Relaxed structures: P63/mmc SrIn2P2(0001) on Fm-3m SrF2(111)

7 cells of SrIn2P2(0001) on 7 of SrF2(111), with [4-510] along [2-31]; the film is strained by −0.6% and −0.6% in the plane and +0.5% along its normal. The learned potential PET-MAD placed the film on the substrate, for up to three pairs of terminations. DFT then relaxed up to 6 Å on each side of the interface, with the rest of the substrate held and the rest of the film rigid, and the same atoms of each slab alone.

The interface (84 F, 42 In, 42 P and 63 Sr atoms), relaxed in r2SCAN+rVV10:
231
Lattice="-2.0414 10.6073 0 -8.1655 -7.0715 0 0 0 60.48" pbc="T T F"
F -6.12 -3.534 7.65
F -8.161 0.002 7.65
F -4.078 0.002 7.65
F -10.203 3.538 7.65
F -6.12 3.538 7.65
F -2.037 3.538 7.65
F -4.078 7.074 7.65
Sr -8.164 -2.358 8.466
Sr -4.081 -2.358 8.466
Sr -6.122 1.178 8.466
Sr -2.039 1.178 8.466
Sr -8.164 4.714 8.466
Sr -4.081 4.714 8.466
Sr -2.039 8.249 8.466
F -8.162 -4.715 9.304
F -6.12 -1.179 9.304
F -2.038 -1.179 9.304
F -8.162 2.357 9.304
F -4.079 2.357 9.304
F -6.12 5.893 9.304
F -2.038 5.893 9.304
F -8.164 -2.356 10.942
F -4.081 -2.356 10.942
F -6.123 1.18 10.942
F -2.04 1.18 10.942
F -8.164 4.716 10.942
F -4.081 4.716 10.942
F -2.04 8.252 10.942
Sr -8.168 -4.714 11.782
Sr -6.126 -1.178 11.782
Sr -2.043 -1.178 11.782
Sr -8.168 2.357 11.782
Sr -4.085 2.357 11.782
Sr -6.126 5.893 11.782
Sr -2.043 5.893 11.782
F -6.124 -3.536 12.618
F -8.165 0 12.618
F -4.083 0 12.618
F 0 0 12.618
F -6.124 3.536 12.618
F -2.041 3.536 12.618
F -4.083 7.072 12.618
F -8.165 -4.714 14.285
F -6.124 -1.179 14.285
F -2.041 -1.179 14.285
F -8.165 2.357 14.285
F -4.083 2.357 14.285
F -6.124 5.893 14.285
F -2.041 5.893 14.285
Sr -6.124 -3.536 15.119
Sr -8.165 0 15.119
Sr -4.083 0 15.119
Sr 0 0 15.119
Sr -6.124 3.536 15.119
Sr -2.041 3.536 15.119
Sr -4.083 7.072 15.119
F -8.165 -2.357 15.952
F -4.083 -2.357 15.952
F -6.124 1.179 15.952
F -2.041 1.179 15.952
F -8.165 4.714 15.952
F -4.083 4.714 15.952
F -2.041 8.25 15.952
F -6.124 -3.536 17.619
F -8.165 0 17.619
F -4.083 0 17.619
F 0 0 17.619
F -6.124 3.536 17.619
F -2.041 3.536 17.619
F -4.083 7.072 17.619
Sr -8.165 -2.357 18.452
Sr -4.083 -2.357 18.452
Sr -6.124 1.179 18.452
Sr -2.041 1.179 18.452
Sr -8.165 4.714 18.452
Sr -4.083 4.714 18.452
Sr -2.041 8.25 18.452
F -8.165 -4.714 19.285
F -6.124 -1.179 19.285
F -2.041 -1.179 19.285
F -8.165 2.357 19.285
F -4.083 2.357 19.285
F -6.124 5.893 19.285
F -2.041 5.893 19.285
F -8.165 -2.357 20.952
F -4.083 -2.357 20.952
F -6.124 1.179 20.952
F -2.041 1.179 20.952
F -8.165 4.714 20.952
F -4.083 4.714 20.952
F -2.041 8.25 20.952
Sr -8.194 -4.73 21.78
Sr -6.115 -1.179 21.787
Sr -2.046 -1.17 21.786
Sr -8.137 2.341 21.779
Sr -4.088 2.349 21.785
Sr -6.124 5.926 21.781
Sr -2.042 5.894 21.765
F -6.191 -3.538 22.588
F -8.133 -0.039 22.619
F -4.083 0 22.649
F -10.172 3.48 22.585
F -2.092 3.529 22.618
F -6.094 3.595 22.588
F -4.065 7.121 22.62
F -2.044 5.896 24.187
F -8.423 -4.836 24.268
F -5.979 -1.197 24.327
F -2.097 -1.039 24.325
F -7.936 2.198 24.267
F -4.173 2.244 24.321
F -6.101 6.177 24.268
Sr -6.256 -3.581 25.032
Sr -10.099 3.443 25.027
Sr -6.098 3.672 25.033
Sr -8.195 -0.074 25.112
Sr -2.094 3.601 25.109
Sr -4.005 7.087 25.115
Sr -4.084 0.004 25.212
F -8.165 4.716 25.156
F -8.198 -2.376 25.619
F -4.086 4.752 25.621
F -2.009 8.236 25.626
F -3.509 -2.082 26.586
F -6.186 0.562 26.582
F -2.575 1.559 26.589
In -6.999 -3.961 28.311
In -9.399 3.025 28.312
In -6.084 4.527 28.3
In -2.051 5.91 28.284
In -3.254 -2.175 28.766
In -6.406 0.391 28.764
In -2.613 1.839 28.767
P -5.612 -1.866 29.583
P -1.697 -0.356 29.582
P -8.766 0.693 29.594
P -4.963 2.28 29.584
P -1.168 3.73 29.595
P -4.38 6.239 29.596
P -8.175 4.733 29.965
Sr -4.679 -4.017 31.629
Sr -7.91 -1.542 31.57
Sr -0.302 1.528 31.631
Sr -7.292 2.547 31.63
Sr -3.534 4.108 31.569
Sr -2.87 8.099 31.569
Sr -4.091 0.02 31.65
P -7.007 -3.683 33.572
P -3.216 -2.168 33.572
P -6.424 0.357 33.572
P -2.633 1.873 33.572
P -9.632 2.883 33.572
P -5.841 4.398 33.572
P -2.05 5.913 33.572
In -5.55 -1.832 34.713
In -1.759 -0.316 34.713
In -8.758 0.694 34.713
In -4.967 2.209 34.713
In -1.175 3.724 34.713
In -8.174 4.735 34.713
In -4.383 6.25 34.713
In -5.551 -1.83 37.492
In -1.759 -0.315 37.492
In -8.758 0.696 37.492
In -4.967 2.211 37.492
In -1.176 3.726 37.492
In -8.175 4.737 37.492
In -4.384 6.252 37.492
P -7.009 -3.681 38.636
P -3.218 -2.166 38.636
P -6.426 0.36 38.636
P -2.634 1.875 38.636
P -9.633 2.885 38.636
P -5.842 4.401 38.636
P -2.051 5.916 38.636
Sr -4.676 -4.018 40.593
Sr -7.884 -1.492 40.593
Sr -4.093 0.023 40.593
Sr -0.302 1.538 40.593
Sr -7.3 2.549 40.593
Sr -3.509 4.064 40.593
Sr -2.926 8.105 40.593
P -5.55 -1.83 42.552
P -1.759 -0.315 42.552
P -8.758 0.695 42.552
P -4.967 2.211 42.552
P -1.176 3.726 42.552
P -8.175 4.736 42.552
P -4.384 6.252 42.552
In -7.008 -3.683 43.694
In -3.217 -2.168 43.694
In -6.425 0.358 43.694
In -2.633 1.873 43.694
In -9.632 2.883 43.694
In -5.841 4.399 43.694
In -2.05 5.914 43.694
In -7.007 -3.685 46.473
In -3.216 -2.169 46.473
In -6.424 0.356 46.473
In -2.633 1.871 46.473
In -9.632 2.882 46.473
In -5.841 4.397 46.473
In -2.05 5.912 46.473
P -5.549 -1.832 47.616
P -1.758 -0.317 47.616
P -8.757 0.694 47.616
P -4.966 2.209 47.616
P -1.174 3.724 47.616
P -8.173 4.734 47.616
P -4.382 6.25 47.616
Sr -4.675 -4.019 49.609
Sr -7.883 -1.493 49.609
Sr -4.092 0.022 49.609
Sr -0.301 1.537 49.609
Sr -7.3 2.547 49.609
Sr -3.508 4.063 49.609
Sr -2.925 8.104 49.609
P -7.008 -3.683 51.545
P -3.217 -2.168 51.545
P -6.425 0.358 51.545
P -2.634 1.873 51.545
P -9.633 2.883 51.545
P -5.842 4.399 51.545
P -2.051 5.914 51.545
In -5.55 -1.83 52.761
In -1.759 -0.315 52.761
In -8.758 0.695 52.761
In -4.966 2.211 52.761
In -1.175 3.726 52.761
In -8.174 4.736 52.761
In -4.383 6.252 52.761

The strained slab of P63/mmc SrIn2P2(0001) alone (42 In, 42 P and 21 Sr atoms), relaxed in r2SCAN+rVV10:
105
Lattice="-2.0414 10.6073 0 -8.1655 -7.0715 0 0 0 38.4" pbc="T T F"
In -6.978 -3.667 6.883
In -6.431 0.367 6.907
In -2.664 1.898 6.882
In -9.635 2.852 6.889
In -3.257 -2.029 7.771
In -5.943 4.309 7.772
In -1.923 5.884 7.77
P -4.387 6.257 8.174
P -1.713 -0.247 8.432
P -1.149 3.658 8.432
P -8.257 4.749 8.438
P -5.594 -1.821 8.455
P -8.741 0.732 8.463
P -4.954 2.18 8.455
Sr -4.74 -4.011 10.438
Sr -7.83 -1.5 10.396
Sr -4.114 0.084 10.395
Sr -0.305 1.543 10.357
Sr -7.341 2.507 10.397
Sr -3.484 4.014 10.437
Sr -2.898 8.16 10.438
P -7.012 -3.676 12.371
P -3.221 -2.161 12.371
P -6.429 0.364 12.371
P -2.638 1.88 12.371
P -9.637 2.89 12.371
P -5.846 4.405 12.371
P -2.054 5.921 12.371
In -5.555 -1.825 13.513
In -1.764 -0.309 13.513
In -8.762 0.701 13.513
In -4.971 2.216 13.513
In -1.18 3.732 13.513
In -8.179 4.742 13.513
In -4.388 6.257 13.513
In -5.555 -1.823 16.292
In -1.764 -0.307 16.292
In -8.763 0.703 16.292
In -4.972 2.218 16.292
In -1.181 3.733 16.292
In -8.18 4.744 16.292
In -4.389 6.259 16.292
P -7.013 -3.674 17.436
P -3.222 -2.159 17.436
P -6.43 0.367 17.436
P -2.639 1.882 17.436
P -9.638 2.892 17.436
P -5.847 4.408 17.436
P -2.056 5.923 17.436
Sr -4.681 -4.011 19.393
Sr -7.888 -1.485 19.393
Sr -4.097 0.03 19.393
Sr -0.306 1.546 19.393
Sr -7.305 2.556 19.393
Sr -3.514 4.071 19.393
Sr -2.931 8.112 19.393
P -5.555 -1.823 21.352
P -1.764 -0.308 21.352
P -8.763 0.702 21.352
P -4.972 2.218 21.352
P -1.181 3.733 21.352
P -8.18 4.743 21.352
P -4.389 6.259 21.352
In -7.013 -3.676 22.494
In -3.221 -2.161 22.494
In -6.429 0.365 22.494
In -2.638 1.88 22.494
In -9.637 2.891 22.494
In -5.846 4.406 22.494
In -2.055 5.921 22.494
In -7.012 -3.678 25.273
In -3.221 -2.162 25.273
In -6.429 0.363 25.273
In -2.638 1.879 25.273
In -9.637 2.889 25.273
In -5.846 4.404 25.273
In -2.054 5.92 25.273
P -5.554 -1.825 26.416
P -1.762 -0.31 26.416
P -8.761 0.701 26.416
P -4.97 2.216 26.416
P -1.179 3.731 26.416
P -8.178 4.742 26.416
P -4.387 6.257 26.416
Sr -4.68 -4.012 28.409
Sr -7.888 -1.486 28.409
Sr -4.096 0.029 28.409
Sr -0.305 1.544 28.409
Sr -7.304 2.554 28.409
Sr -3.513 4.07 28.409
Sr -2.93 8.111 28.409
P -7.013 -3.676 30.345
P -3.222 -2.161 30.345
P -6.43 0.365 30.345
P -2.639 1.88 30.345
P -9.638 2.89 30.345
P -5.847 4.406 30.345
P -2.055 5.921 30.345
In -5.555 -1.823 31.561
In -1.763 -0.308 31.561
In -8.762 0.703 31.561
In -4.971 2.218 31.561
In -1.18 3.733 31.561
In -8.179 4.743 31.561
In -4.388 6.259 31.561
